Relaxed structures from a DFT study of the reaction SiH2* → SiH* + H* (decomposition of an adsorbed fragment; the group's H moves to a surface Ge atom that is two bonds from its site) bridging the two atoms of one dimer (Ge and Ge) on otherwise clean Ge(001)-2×1, strained by −1.5% in its plane

They can include metastable forms and reference structures, such as a clean host or a free molecule. Learned potentials proposed many of the starting structures, and made any amorphous part.

A slab (Ge112H36Si), relaxed in r2SCAN+rVV10 with the first 64 atoms held:
149
Lattice="15.761 0 0 0 15.761 0 0 0 25" pbc="T T F"
H 1.97 0.81 6
H 5.91 0.81 6
H 9.851 0.81 6
H 13.791 0.81 6
H 1.97 3.13 6
H 5.91 3.13 6
H 9.851 3.13 6
H 13.791 3.13 6
H 1.97 4.751 6
H 5.91 4.751 6
H 9.851 4.751 6
H 13.791 4.751 6
H 1.97 7.07 6
H 5.91 7.07 6
H 9.851 7.07 6
H 13.791 7.07 6
H 1.97 8.691 6
H 5.91 8.691 6
H 9.851 8.691 6
H 13.791 8.691 6
H 1.97 11.01 6
H 5.91 11.01 6
H 9.851 11.01 6
H 13.791 11.01 6
H 1.97 12.631 6
H 5.91 12.631 6
H 9.851 12.631 6
H 13.791 12.631 6
H 1.97 14.951 6
H 5.91 14.951 6
H 9.851 14.951 6
H 13.791 14.951 6
Ge 1.97 1.97 7.013
Ge 5.91 1.97 7.013
Ge 9.851 1.97 7.013
Ge 13.791 1.97 7.013
Ge 1.97 5.91 7.013
Ge 5.91 5.91 7.013
Ge 9.851 5.91 7.013
Ge 13.791 5.91 7.013
Ge 1.97 9.851 7.013
Ge 5.91 9.851 7.013
Ge 9.851 9.851 7.013
Ge 13.791 9.851 7.013
Ge 1.97 13.791 7.013
Ge 5.91 13.791 7.013
Ge 9.851 13.791 7.013
Ge 13.791 13.791 7.013
Ge 0 1.97 8.442
Ge 3.94 1.97 8.442
Ge 7.88 1.97 8.442
Ge 11.821 1.97 8.442
Ge 0 5.91 8.442
Ge 3.94 5.91 8.442
Ge 7.88 5.91 8.442
Ge 11.821 5.91 8.442
Ge 0 9.851 8.442
Ge 3.94 9.851 8.442
Ge 7.88 9.851 8.442
Ge 11.821 9.851 8.442
Ge 0 13.791 8.442
Ge 3.94 13.791 8.442
Ge 7.88 13.791 8.442
Ge 11.821 13.791 8.442
Ge 3.963 0 9.869
Ge 7.827 0.002 9.871
Ge 11.834 0.003 9.863
Ge 15.706 0.001 9.867
Ge 3.996 3.939 9.865
Ge 7.869 3.938 9.861
Ge 11.873 3.939 9.869
Ge 15.744 3.94 9.866
Ge 3.96 7.88 9.87
Ge 7.83 7.88 9.872
Ge 11.842 7.879 9.865
Ge 15.702 7.879 9.87
Ge 3.997 11.822 9.867
Ge 7.862 11.822 9.86
Ge 11.863 11.821 9.865
Ge 15.747 11.821 9.866
Ge 1.948 -0.001 11.208
Ge 1.995 3.941 11.208
Ge 9.87 3.965 11.214
Ge 1.946 7.879 11.21
Ge 9.838 7.883 11.214
Ge 1.995 11.82 11.211
Ge 9.863 11.801 11.209
Ge 9.832 15.759 11.215
Ge 13.763 0.005 11.373
Ge 5.939 3.934 11.369
Ge 13.815 3.936 11.379
Ge 5.892 7.886 11.387
Ge 13.762 7.872 11.389
Ge 5.935 11.833 11.375
Ge 13.808 11.82 11.367
Ge 5.89 15.758 11.391
Ge 1.973 1.97 12.613
Ge 9.854 1.982 12.611
Ge 1.969 5.909 12.618
Ge 9.881 5.927 12.629
Ge 1.969 9.849 12.618
Ge 9.84 9.832 12.613
Ge 1.971 13.792 12.617
Ge 9.814 13.784 12.592
Ge 5.905 5.898 12.838
Ge 5.915 9.867 12.847
Ge 13.792 9.861 12.843
Ge 13.804 13.792 12.834
Ge 5.915 1.975 12.858
Ge 13.793 1.967 12.856
Ge 13.777 5.894 12.861
Ge 5.929 13.792 12.869
Ge 0.081 1.835 14.213
Ge 7.966 1.844 14.221
Ge 3.864 2.106 14.215
Ge 11.747 2.122 14.222
Ge 3.866 5.776 14.214
Ge 11.721 5.789 14.233
Ge 0.07 6.04 14.21
Ge 7.961 5.965 14.19
Ge 0.072 9.716 14.214
Ge 7.981 9.839 14.183
Ge 11.714 9.859 14.168
Ge 3.867 9.99 14.213
Ge 3.869 13.657 14.212
Ge 11.731 13.765 14.151
Ge 0.077 13.924 14.218
Ge 7.994 13.888 14.21
Ge 2.963 -0.001 15.014
Ge 10.782 0.052 15.035
Ge 0.982 3.941 15.015
Ge 2.966 7.884 15.013
Ge 0.979 11.818 15.016
Ge 8.912 3.913 15.068
Ge 8.561 11.849 15.43
Ge 11.532 7.852 15.499
Ge 11.046 11.821 15.455
Ge 8.044 7.902 15.654
Ge 8.411 15.746 15.848
Ge 0.583 0.002 15.856
Ge 3.361 3.941 15.857
Ge 11.294 3.949 15.882
Ge 0.576 7.876 15.852
Ge 3.359 11.824 15.855
H 8.046 11.82 16.88
H 11.637 11.843 16.874
Si 9.89 7.916 17.149
H 9.894 9.174 17.939
H 9.882 6.724 18.034

A slab (Ge112H34Si), relaxed in r2SCAN+rVV10 with the first 64 atoms held:
147
Lattice="15.761 0 0 0 15.761 0 0 0 25" pbc="T T F"
H 1.97 0.81 6
H 5.91 0.81 6
H 9.851 0.81 6
H 13.791 0.81 6
H 1.97 3.13 6
H 5.91 3.13 6
H 9.851 3.13 6
H 13.791 3.13 6
H 1.97 4.751 6
H 5.91 4.751 6
H 9.851 4.751 6
H 13.791 4.751 6
H 1.97 7.07 6
H 5.91 7.07 6
H 9.851 7.07 6
H 13.791 7.07 6
H 1.97 8.691 6
H 5.91 8.691 6
H 9.851 8.691 6
H 13.791 8.691 6
H 1.97 11.01 6
H 5.91 11.01 6
H 9.851 11.01 6
H 13.791 11.01 6
H 1.97 12.631 6
H 5.91 12.631 6
H 9.851 12.631 6
H 13.791 12.631 6
H 1.97 14.951 6
H 5.91 14.951 6
H 9.851 14.951 6
H 13.791 14.951 6
Ge 1.97 1.97 7.013
Ge 5.91 1.97 7.013
Ge 9.851 1.97 7.013
Ge 13.791 1.97 7.013
Ge 1.97 5.91 7.013
Ge 5.91 5.91 7.013
Ge 9.851 5.91 7.013
Ge 13.791 5.91 7.013
Ge 1.97 9.851 7.013
Ge 5.91 9.851 7.013
Ge 9.851 9.851 7.013
Ge 13.791 9.851 7.013
Ge 1.97 13.791 7.013
Ge 5.91 13.791 7.013
Ge 9.851 13.791 7.013
Ge 13.791 13.791 7.013
Ge 0 1.97 8.442
Ge 3.94 1.97 8.442
Ge 7.88 1.97 8.442
Ge 11.821 1.97 8.442
Ge 0 5.91 8.442
Ge 3.94 5.91 8.442
Ge 7.88 5.91 8.442
Ge 11.821 5.91 8.442
Ge 0 9.851 8.442
Ge 3.94 9.851 8.442
Ge 7.88 9.851 8.442
Ge 11.821 9.851 8.442
Ge 0 13.791 8.442
Ge 3.94 13.791 8.442
Ge 7.88 13.791 8.442
Ge 11.821 13.791 8.442
Ge 3.96 0 9.867
Ge 7.825 0.001 9.871
Ge 11.835 0.002 9.864
Ge 15.704 0 9.866
Ge 3.994 3.938 9.863
Ge 7.866 3.941 9.865
Ge 11.873 3.942 9.873
Ge 15.745 3.939 9.863
Ge 3.956 7.88 9.865
Ge 7.838 7.881 9.874
Ge 11.835 7.879 9.869
Ge 15.703 7.879 9.867
Ge 3.999 11.822 9.867
Ge 7.864 11.822 9.866
Ge 11.869 11.821 9.867
Ge 15.748 11.822 9.864
Ge 1.946 -0.001 11.207
Ge 9.832 0.001 11.213
Ge 1.994 3.94 11.207
Ge 9.868 3.955 11.223
Ge 1.945 7.88 11.209
Ge 9.838 7.885 11.232
Ge 1.996 11.822 11.209
Ge 9.87 11.828 11.214
Ge 13.762 0.002 11.374
Ge 5.933 3.927 11.367
Ge 13.82 3.933 11.376
Ge 5.889 7.883 11.373
Ge 13.764 7.868 11.38
Ge 5.935 11.832 11.379
Ge 13.814 11.819 11.369
Ge 5.885 15.756 11.387
Ge 1.97 1.969 12.612
Ge 9.851 1.976 12.617
Ge 1.969 5.909 12.615
Ge 1.968 9.851 12.615
Ge 9.838 9.861 12.618
Ge 1.968 13.792 12.617
Ge 9.807 13.795 12.612
Ge 9.884 5.928 12.65
Ge 5.886 5.899 12.823
Ge 5.897 9.853 12.839
Ge 13.8 9.852 12.835
Ge 13.799 13.789 12.838
Ge 5.91 1.969 12.857
Ge 13.791 1.965 12.854
Ge 13.787 5.892 12.852
Ge 5.922 13.795 12.869
Ge 0.078 1.832 14.212
Ge 7.957 1.824 14.221
Ge 3.86 2.102 14.213
Ge 11.746 2.114 14.218
Ge 3.861 5.771 14.214
Ge 11.752 5.78 14.227
Ge 7.929 5.93 14.181
Ge 0.073 6.038 14.207
Ge 0.073 9.711 14.212
Ge 7.957 9.87 14.166
Ge 11.74 9.866 14.162
Ge 3.86 9.986 14.214
Ge 3.865 13.655 14.212
Ge 11.739 13.737 14.175
Ge 0.074 13.923 14.216
Ge 7.978 13.894 14.217
Ge 10.792 0.036 15.025
Ge 0.981 3.937 15.014
Ge 2.96 7.879 15.012
Ge 0.975 11.816 15.014
Ge 2.958 15.756 15.015
Ge 8.912 3.892 15.053
Ge 11.281 7.854 15.411
Ge 8.548 11.858 15.43
Ge 8.486 7.904 15.485
Ge 11.06 11.798 15.513
Ge 0.578 -0.001 15.857
Ge 3.36 3.936 15.857
Ge 11.286 3.944 15.874
Ge 0.576 7.872 15.852
Ge 3.355 11.822 15.856
Ge 8.42 15.742 15.856
H 8.002 11.816 16.866
Si 9.926 7.906 17.372
H 9.897 6.389 17.485
